Relaxed surfaces of Ga2Si2O7 (C2/c)

Miller indices refer to the conventional cell with roughly a = 7.0 Å, b = 7.8 Å, c = 9.4 Å, beta = 110.5°. A slab's termination, or an adsorbate's site, needn't be the most stable one. Unless it was free, the lattice is the bulk crystal's, which may come from another functional.

A (110) slab (12 Ga, 42 O and 12 Si atoms), relaxed in r2SCAN+rVV10:
66
Lattice="5.243 0 0 -2.1235 9.138 0 0 0 28.1073" pbc="T T F"
O 3.223 1.621 7.072
O 2.023 6.321 7.066
O -0.255 3.841 7.246
O -1.265 8.385 7.255
Ga 1.215 4.815 7.742
Ga 2.352 0.186 7.83
Si 3.898 2.83 7.935
Si 2.88 7.399 7.949
O 2.606 3.737 8.559
O 1.672 8.278 8.785
O 3.713 6.535 9.038
O 4.677 2.119 9.183
O 1.871 0.807 9.469
O 0.843 5.371 9.54
Si 0.601 1.539 10.114
Si -0.557 5.979 10.184
Ga 2.191 4.301 10.472
Ga 1.399 8.51 10.736
O 3.878 4.819 10.941
O 1.191 2.79 10.996
O 5.136 0.409 11.073
O -0.116 7.288 11.079
O 2.46 7.291 11.889
O 2.532 0.36 12.058
O 1.293 4.968 12.157
Ga -1.201 8.395 12.239
O 3.992 2.569 12.461
Ga 0.344 3.401 12.674
Si 1.966 6.195 13.021
Si 2.989 1.526 13.126
O 1.62 2.284 13.631
O 3.314 5.606 13.699
O -1.416 8.642 14.029
O 0.974 6.863 14.079
O 3.611 0.761 14.408
O 0.061 4.083 14.476
Si 3.935 4.841 14.982
Si 4.958 0.172 15.086
Ga 1.337 2.966 15.434
O 2.933 3.798 15.646
Ga 0.759 7.11 15.868
O 0.388 1.399 15.95
O -0.851 6.007 16.049
O 2.341 8.214 16.218
O 1.788 5.958 17.034
O -0.326 8.217 17.028
O 0.49 3.577 17.112
O 3.046 1.548 17.166
Ga 3.401 6.995 17.372
Ga 4.733 2.066 17.635
Si 2.238 0.388 17.924
Si 1.08 4.828 17.993
O 0.838 0.996 18.567
O -0.19 5.56 18.638
O 2.247 4.248 18.924
O 1.088 8.97 19.07
O 3.129 7.227 19.323
O 4.318 2.63 19.549
Si 3.027 3.537 20.172
Si 1.921 8.106 20.159
Ga -0.671 6.181 20.277
Ga 0.466 1.552 20.366
O 1.936 2.526 20.861
O 0.823 7.121 20.852
O 4.901 0.046 21.042
O 3.701 4.746 21.035

A (10-1) slab (16 Ga, 56 O and 16 Si atoms), relaxed in r2SCAN+rVV10:
88
Lattice="7.9069 0 0 0 9.5349 0 0 0 28.4136" pbc="T T F"
O 2.659 0.377 7.419
O 1.3 5.145 7.419
O 0.267 2.564 7.454
O 3.692 7.332 7.454
Ga 1.491 1.45 8.198
Ga 2.468 6.218 8.198
Si 0.833 3.855 8.253
Si 3.126 8.623 8.253
O 2.248 3.151 8.866
O 1.711 7.918 8.866
O 7.764 4.273 9.487
O 4.101 9.04 9.487
O 1.237 1.153 10.071
O 2.721 5.921 10.071
O 6.556 1.519 10.62
O 5.309 6.287 10.62
Ga 2.495 2.723 10.688
Ga 1.463 7.49 10.688
O 4.14 3.844 10.76
O 7.725 8.611 10.76
Si 7.868 0.698 11.003
Si 3.997 5.466 11.003
Si 0.067 4.561 11.069
Si 3.892 9.329 11.069
O 3.764 1.433 11.244
O 0.194 6.2 11.244
Ga 5.385 2.613 11.443
Ga 6.48 7.381 11.443
O 1.334 3.752 11.634
O 2.624 8.52 11.634
O 6.641 4.077 11.903
O 5.224 8.845 11.903
O 0.42 0.908 12.545
O 3.539 5.675 12.545
O 5.244 2.53 13.342
O 6.622 7.297 13.342
O 2.673 2.812 13.829
Ga 6.478 3.983 13.828
O 1.286 7.58 13.829
Ga 5.387 8.75 13.828
O 3.834 0.406 13.995
O 0.124 5.174 13.995
Si 0.026 1.109 14.099
Si 3.933 5.877 14.099
Si 3.979 2.02 14.265
Si 7.886 6.788 14.265
O 7.788 2.724 14.369
O 4.078 7.491 14.369
O 6.626 0.318 14.535
Ga 1.434 3.915 14.536
O 5.239 5.085 14.535
Ga 2.525 8.682 14.536
O 1.29 0.6 15.022
O 2.668 5.367 15.022
O 4.373 2.222 15.82
O 7.493 6.989 15.82
O 1.271 3.82 16.461
O 2.688 8.587 16.461
O 6.578 4.145 16.73
O 5.288 8.912 16.73
Ga 1.432 0.516 16.922
Ga 2.527 5.284 16.922
O 7.718 1.697 17.12
O 4.148 6.464 17.12
Si 7.845 3.336 17.295
Si 4.02 8.103 17.295
Si 3.915 2.432 17.361
Si 0.044 7.199 17.361
O 3.772 4.054 17.604
O 0.187 8.821 17.604
Ga 6.449 0.407 17.676
O 2.603 1.61 17.745
Ga 5.417 5.174 17.676
O 1.356 6.378 17.745
O 5.191 1.977 18.293
O 6.675 6.744 18.293
O 0.148 3.624 18.878
O 3.811 8.392 18.878
O 5.665 4.747 19.498
O 6.201 9.514 19.498
Si 7.079 4.042 20.112
Si 4.786 8.81 20.112
Ga 5.444 1.679 20.167
Ga 6.421 6.447 20.167
O 4.22 0.565 20.91
O 6.612 2.752 20.945
O 7.645 5.333 20.91
O 5.254 7.52 20.945

A (001) slab (8 Ga, 28 O and 8 Si atoms), relaxed in r2SCAN+rVV10:
44
Lattice="5.243 0 0 -0.7191 5.1934 0 0 0 31.1993" pbc="T T F"
O 2.281 1.016 7.522
Ga 2.009 4.528 7.685
O 0.903 3.169 7.8
O 3.688 4.058 7.979
Si 1.396 1.85 8.582
O 0.185 0.96 9.159
Si 4.088 4.683 9.414
O 2.201 2.341 9.955
O 2.619 5.02 10.159
O -0.273 3.764 10.375
Ga 1.406 3.812 11.05
Ga 3.095 1.408 11.337
O 4.74 1.43 12.09
O 1.849 0.206 12.173
O 2.338 2.902 12.404
Si 0.457 0.531 12.99
O 4.319 4.308 13.412
Si 3.008 3.447 13.809
O 0.914 1.281 14.386
O 3.531 2.123 14.63
O 1.957 4.25 14.7
Ga 2.51 0.708 15.418
Ga -0.11 2.047 15.781
O -0.276 3.699 16.499
O 4.112 0.633 16.569
O 1.486 1.474 16.814
Si 3.916 4.502 17.391
O 2.605 3.641 17.787
Si 1.943 2.225 18.209
O -0.656 5.047 18.796
O 0.551 2.549 19.027
O 2.903 1.325 19.109
Ga 4.548 1.348 19.863
Ga 0.276 4.137 20.15
O 1.954 4.185 20.824
O 4.305 2.929 21.041
O 0.2 0.415 21.244
Si 2.836 3.266 21.785
O 2.215 1.796 22.04
Si 1.004 0.906 22.618
O 3.236 3.891 23.22
O 0.778 4.78 23.399
Ga -0.327 3.421 23.514
O 0.119 1.74 23.677

A (11-2) slab (12 Ga, 42 O and 12 Si atoms), relaxed in r2SCAN+rVV10:
66
Lattice="5.243 0 0 1.6812 11.8637 0 0 0 24.5371" pbc="T T F"
O 2.671 5.26 6.411
O 2.584 2.101 7.025
O 6.272 7.725 7.007
O 2.02 10.35 7.027
Ga 2.042 3.795 7.348
Si 1.877 6.409 7.315
O 4.69 11.205 7.571
O 0.787 5.239 7.829
Ga 5.928 9.414 7.751
Si 2.968 0.893 8.024
Ga 3.139 10.469 8.395
O 2.983 6.762 8.471
O 4.353 1.27 8.756
O 4.342 9.009 8.834
O 1.058 3.15 9.011
O 1.673 0.674 9.142
Si 0.451 1.738 9.489
Ga 5.499 4.879 9.532
Si 3.859 7.583 9.536
O 1.733 9.948 9.615
O 3.842 4.189 9.781
O 5.245 6.771 9.905
O 1.62 5.108 10.874
O 2.995 7.711 10.884
O 5.267 1.805 11.071
Si 2.975 4.22 11.13
Si 6.429 10.193 11.128
O 5.332 11.373 11.148
Ga 1.347 7.042 11.266
O 2.536 2.677 11.496
O 5.755 8.781 11.658
Ga 3.573 1.147 11.888
O 2.41 10.538 12.15
O 3.795 4.806 12.388
Ga 0.951 2.333 12.65
O 5.693 6.562 12.88
O 1.988 0.803 13.041
Ga 4.858 8.302 13.271
O 0.873 3.971 13.389
Si 5.019 5.151 13.409
Si 3.23 11.123 13.408
O 4.5 1.674 13.466
O 3.21 7.633 13.653
O 4.585 10.235 13.663
O 6.203 8.572 14.632
O 2.363 11.155 14.756
O 4.472 5.395 14.922
Si 4.073 1.742 15.048
Si 2.346 7.761 15.001
Ga 5.949 10.464 15.005
O 2.851 2.806 15.395
O 3.466 0.33 15.526
O 1.863 6.334 15.703
O 5.414 2.21 15.781
Ga 3.066 4.875 16.142
O 3.222 8.581 16.066
Si 1.556 2.586 16.513
O 5.418 10.105 16.709
Ga 5.52 5.93 16.786
O 1.515 4.138 16.966
Si 4.328 8.935 17.222
Ga 4.163 11.549 17.189
O 1.94 1.379 17.513
O 4.185 4.993 17.51
O 5.176 7.619 17.53
O 3.534 10.084 18.126

A (012) slab (24 Ga, 84 O and 24 Si atoms), relaxed in r2SCAN+rVV10 with the first 52 atoms held:
132
Lattice="6.8874 0 0 -3.233 18.1007 0 0 0 27.1267" pbc="T T F"
Ga 2.182 14.623 11.219
Ga 3.089 5.745 11.529
O -1.881 12.041 11.473
O -0.265 2.738 11.614
O 3.709 7.623 11.666
Ga 0.355 4.617 11.751
O 2.092 16.421 11.806
O 1.352 6.272 12.147
Ga -1.971 13.84 12.061
O -0.83 15.243 12.097
Si 0.704 7.781 12.244
Si -0.913 16.829 12.245
O 0.476 10.921 12.369
O -2.425 17.383 12.405
O 2.657 1.871 12.463
O 4.231 5.037 12.741
O -0.808 7.626 12.798
O 3.179 14.088 12.834
Si 4.567 8.179 12.958
Si 2.951 17.227 12.959
O 5.536 0.636 13.057
O 4.484 9.766 13.106
Ga -1.262 11.169 13.142
O 1.562 8.587 13.397
Ga -0.355 2.291 13.452
O -0.054 17.385 13.537
O 0.265 4.169 13.589
Ga 3.798 1.163 13.675
O -1.352 12.967 13.73
Ga 1.473 10.386 13.984
O 2.614 11.789 14.021
O 4.795 2.818 14.07
Si 4.147 4.327 14.168
Si 2.531 13.376 14.169
O 3.919 7.467 14.292
O 1.019 13.929 14.328
O 2.868 16.518 14.386
O 0.787 1.583 14.664
O 2.635 4.172 14.722
O -0.265 10.634 14.758
Si 1.124 4.725 14.882
Si -0.493 13.773 14.883
O 1.04 6.312 15.03
O -1.141 15.283 14.98
Ga 2.182 7.715 15.066
O 5.006 5.133 15.32
Ga -0.144 16.938 15.376
O 3.709 0.715 15.513
O 3.389 13.931 15.461
Ga 4.009 15.81 15.598
O 2.092 9.513 15.654
Ga 4.916 6.932 15.908
O 1.122 14.218 7.528
O 2.042 4.946 7.632
O 3.884 14.691 7.792
O -0.921 5.418 7.973
Ga 0.447 4.227 8.128
O 2.823 7.775 8.22
Ga 2.645 13.48 8.181
O 0.262 17.046 8.339
Si 0.522 15.399 8.489
Si 2.355 6.245 8.585
O -0.297 2.862 8.953
O 3.509 12.11 8.984
Si -2.337 15.258 9.137
O -0.794 14.791 9.166
O -2.515 16.857 9.25
Si -0.651 6.221 9.345
O -1.24 7.763 9.254
O 0.966 6.394 9.397
Ga -1.132 17.995 9.361
O 1.734 15.546 9.591
O 3.51 5.991 9.737
O 0.325 11.007 9.662
O 2.087 1.642 9.764
Ga 3.835 8.059 9.755
Ga -0.421 9.378 9.838
O 5.735 0.697 10.034
O 4.62 9.867 9.976
Si 5.789 2.29 10.242
Ga 1.576 17.323 10.2
Si 3.96 11.341 10.342
O 4.284 2.846 10.485
O 3.936 14.475 10.471
O -0.917 5.424 10.714
O 0.808 8.592 10.886
O 1.138 13.169 10.932
O -0.185 17.492 10.929
Si 2.758 2.531 10.97
Si 1.106 11.558 10.979
O 2.052 4.047 11.055
O 2.612 10.969 11.126
O 4.486 10.586 16.001
Si -0.895 9.996 16.147
O -1.841 17.507 16.071
Si 0.686 0.923 16.157
O 0.395 4.062 16.198
O -0.927 8.386 16.195
O -0.598 12.963 16.24
O 1.128 16.13 16.413
O 6.047 0.608 16.642
O 3.162 7.08 16.656
Si 3.139 10.214 16.785
Si 4.543 1.164 16.885
Ga 5.522 4.232 16.927
O 4.596 2.757 17.093
O 2.478 11.687 17.151
Ga 0.631 12.177 17.289
O 1.357 1.812 17.363
Ga 3.263 13.496 17.372
O 3.588 15.564 17.389
O 5.364 6.009 17.536
O -0.115 10.548 17.465
O -0.755 15.161 17.729
Ga 1.342 3.56 17.766
Si 0.862 15.334 17.782
O 2.725 4.698 17.877
O 1.451 13.792 17.873
Si 2.548 6.297 17.99
O 1.004 6.764 17.961
O 3.59 9.444 18.143
O 3.741 0.592 18.174
Si -2.145 15.309 18.542
Si -0.312 6.155 18.638
O -0.051 4.509 18.787
Ga 4.453 8.074 18.946
O 4.275 13.779 18.906
Ga -0.236 17.328 18.999
O 1.131 16.136 19.154
O 3.214 6.864 19.335
O -1.832 16.609 19.495
O -0.911 7.337 19.598

A (023) slab (20 Ga, 70 O and 20 Si atoms), relaxed in r2SCAN+rVV10 with the first 40 atoms held:
110
Lattice="6.8874 0 0 0.2107 14.7725 0 0 0 25.5879" pbc="T T F"
Si 4.147 4.244 10.697
O 3.389 13.934 10.729
O 4.795 2.735 10.797
Ga 2.182 7.72 11.147
O 2.635 4.162 11.267
O 1.04 6.324 11.294
Si 1.124 4.731 11.354
O 0.787 1.588 11.547
O 2.092 9.579 11.496
O 5.006 5.193 11.735
O 6.311 13.185 11.684
O 6.058 8.449 11.937
Si 5.975 10.041 11.877
O 4.463 10.61 11.964
Ga 4.916 7.053 12.084
O 2.303 12.038 12.434
O 3.709 0.838 12.502
Si 2.951 10.528 12.534
Ga 3.3 13.73 12.61
O 0.476 4.199 12.769
O 3.179 7.399 12.818
Ga 0.565 12.641 12.978
Si 0.704 1.07 13.054
O 6.833 10.76 13.086
O 1.562 14.333 13.154
Ga 5.625 4.546 13.504
O 6.079 0.988 13.624
Si 4.567 1.557 13.71
O 4.484 3.15 13.651
O 5.536 6.405 13.852
O 4.441 13.186 13.904
O 2.868 10.011 14.041
O 1.562 2.019 14.092
Si 2.531 6.867 14.234
O 2.614 5.275 14.294
O 1.019 7.436 14.321
Ga 1.473 3.879 14.441
O 5.746 8.864 14.79
Si 6.395 7.354 14.89
O 0.476 12.436 14.859
O 6.709 3.006 6.469
O 5.495 0.284 6.798
O 5.022 11.836 6.782
Si 5.741 1.821 7.112
O 4.287 2.613 7.178
O 0.914 7.05 7.229
Ga 4.864 13.505 7.442
Ga 2.392 6.155 7.576
O 2.177 4.277 7.675
O 3.859 7.053 7.733
O 0.175 9.768 7.934
Ga 0.483 3.58 8.124
Ga 5.476 10.851 8.229
O 3.235 13.978 8.154
Si 3.396 3.247 8.322
Si 0.416 8.197 8.298
O 6.597 1.96 8.57
O 4.307 9.523 8.79
O 6.033 7.513 9.011
Si 4.472 7.945 8.961
O 4.184 4.494 9.098
O 5.651 12.709 9.078
O 2.763 2.13 9.285
O 1.629 8.394 9.392
O 2.403 11.719 9.415
Si 2.493 13.327 9.42
O 1.009 13.971 9.648
Ga 1.395 10.293 9.785
O 0.351 4.031 10.015
O 5.412 0.371 10.131
Si 6.383 13.663 10.167
Ga 6.431 1.982 10.371
O 3.888 7.335 10.398
O 6.595 10.549 10.457
Ga 3.68 1.03 10.577
Ga 6.862 10.568 15.011
O 3.947 1.049 15.13
O 6.654 4.264 15.189
Ga 4.111 9.617 15.217
Si 4.37 12.708 15.421
O 5.13 11.228 15.457
O 3.303 7.567 15.573
Ga 2.259 1.305 15.803
O 2.857 12.4 15.94
O 2.026 3.204 16.196
Si 1.372 13.044 16.168
O 1.462 14.652 16.173
O 0.891 9.469 16.303
O 6.358 7.105 16.49
O 5.101 13.662 16.51
Si 6.07 3.654 16.627
O 4.509 4.085 16.577
O 6.235 2.075 16.798
O 3.945 9.638 17.018
Si 3.238 3.401 17.29
Si 0.258 8.352 17.266
Ga 5.065 0.747 17.359
O 0.63 12.393 17.433
Ga 3.171 8.019 17.464
O 3.48 1.83 17.654
O 6.683 4.546 17.854
O 1.477 7.321 17.913
Ga 1.263 5.444 18.012
Ga 5.889 12.866 18.146
O 2.74 4.548 18.359
O 6.254 8.986 18.41
Si 4.8 9.777 18.476
O 5.046 11.314 18.79
O 5.73 14.535 18.806
O 3.833 8.593 19.119

A (111) slab (12 Ga, 42 O and 12 Si atoms), relaxed in r2SCAN+rVV10:
66
Lattice="5.243 0 0 -1.4044 11.6532 0 0 0 25.8665" pbc="T T F"
O 0.191 0.98 7.077
O 1.471 8.368 7.722
O -0.494 10.104 7.739
O 1.935 5.314 7.922
Ga 1.134 2.209 8.005
O 2.898 2.451 8.018
Ga 2.535 7.001 8.214
Si -1.302 11.42 8.152
O 4.261 7.529 8.442
Si 0.084 8.733 8.423
O 2.532 11.059 8.819
O -0.017 3.49 8.906
Si 3.708 2.894 9.33
O 0.999 0.688 9.383
Ga 1.27 4.938 9.573
O 0.492 9.256 9.998
O 1.824 6.688 10.071
O 2.655 3.779 10.225
O 4.085 1.73 10.407
Ga 2.118 10.229 10.383
Si 0.195 0.938 10.809
O 3.18 8.727 10.873
O 3.687 11.107 11.322
Si 2.61 7.271 11.361
O 0.684 4.655 11.562
Ga -0.454 9.587 11.596
O 3.885 6.314 11.672
O 1.109 1.739 11.89
O 1.102 10.776 11.933
Ga 2.044 3.386 12.052
Si 4.621 5.123 12.485
O 1.61 7.502 12.578
O 3.676 3.839 12.713
O 3.967 1.012 13.153
O -0.615 9.002 13.289
Si 1.618 11.382 13.382
Ga 0.356 1.465 13.814
O -0.106 5.729 13.933
O 1.291 3.112 13.976
O 2.354 10.19 14.194
O 1.716 0.196 14.304
Ga 1.45 6.918 14.271
O 2.552 5.398 14.545
Si 3.629 9.234 14.505
O 3.059 7.777 14.993
Si 2.205 3.913 15.058
O 3.558 3.122 15.46
Ga 4.12 6.276 15.483
O 4.988 1.072 15.641
O -0.828 9.817 15.795
O 0.504 7.249 15.868
Ga -0.274 11.566 16.294
Si 3.936 1.958 16.536
O 1.401 4.163 16.483
O 2.417 1.361 16.96
O 3.707 5.445 17.047
Si 0.912 7.771 17.443
O 1.978 8.975 17.424
Si 2.298 5.085 17.715
Ga 3.704 9.503 17.652
O 4.745 2.4 17.848
Ga 1.266 2.642 17.862
O -0.939 11.19 17.945
O 1.49 6.4 18.128
O -0.475 8.137 18.144
O 2.209 3.871 18.79
